Relaxed surfaces of CoFe7Mo12O48 (P1)

Miller indices refer to the conventional cell with roughly a = 12.8 Å, b = 9.3 Å, c = 9.4 Å, alpha = 90.0°, beta = 90.0°, gamma = 90.0°. A slab's termination, or an adsorbate's site, needn't be the most stable one. Unless it was free, the lattice is the bulk crystal's, which may come from another functional.

A (100) slab with NH3 added as an adsorbate (CoFe7H3Mo12NO48, net moment 9 μB), relaxed in r2SCAN+U with the first 20 atoms held:
72
Lattice="9.1443 0 0 0.0103 9.3495 0 0 0 27.3301" pbc="T T F"
O 3.044 0.136 6.076
O 6.512 5 6.348
O 3.007 2.884 6.848
O 3.786 5.503 7
O 5.769 7.685 7.064
Mo 3.51 1.181 7.31
Mo 5.498 5.909 7.351
O 5.292 1.016 7.582
Co 2.388 4.4 7.69
O 8.354 7.757 7.843
Fe 6.773 9.107 7.828
O 8.106 1.123 8.197
O 1.387 5.958 8.22
O 0.734 3.355 8.276
O 2.617 0.745 8.781
O 5.855 5.491 9.048
Mo 0.197 6.977 9.067
Mo 8.865 2.337 9.267
O 3.088 4.049 9.418
O 6.527 8.662 9.655
O 7.565 3.308 9.943
O 8.349 5.995 10.125
O 1.02 8.182 10.057
O 0.662 1.587 10.574
Fe 2.211 0.288 10.656
Fe 6.755 4.968 10.696
O 3.827 8.405 10.678
Mo 3.511 3.576 11.082
Mo 5.536 8.261 11.091
O 3.317 1.834 11.274
O 5.213 3.921 11.349
O 5.937 6.621 11.571
O 2.575 4.45 12.299
O 7.769 4.545 12.333
O 5.895 0.015 12.404
O 1.856 9.078 12.53
O 8.32 8.638 13.456
O 1.083 6.486 13.618
O 7.452 2.03 13.724
Mo 0.863 8.232 13.71
Mo 8.026 3.698 13.838
Fe 6.719 0.246 14.219
O 0.61 3.716 14.203
Fe 2.196 4.899 14.242
O 3.754 6.148 14.434
O 4.998 1.074 14.799
O 3.356 3.397 14.84
O 6.02 7.816 14.804
O 7.086 4.581 15.051
O 1.316 8.796 15.333
Mo 4.746 6.96 15.655
Mo 4.213 2.237 15.855
O 7.486 0.449 16.019
O 1.763 5.323 16.137
O 3.758 8.117 16.541
O 5.448 3.042 16.812
O 5.426 5.837 16.85
O 3.089 1.365 16.924
O 8.258 3.073 17.024
Fe 6.9 4.53 17.024
Fe 2.071 9.053 17.067
Mo 8.135 1.333 17.428
O 8.289 5.84 17.411
Mo 0.935 5.829 17.63
O 0.612 0.697 17.843
O 1.533 7.484 18.031
O 7.097 1.195 18.776
O 1.338 4.786 18.904
N 6.506 4.195 19.106
H 6.524 3.188 19.274
H 5.587 4.541 19.358
H 7.191 4.636 19.709
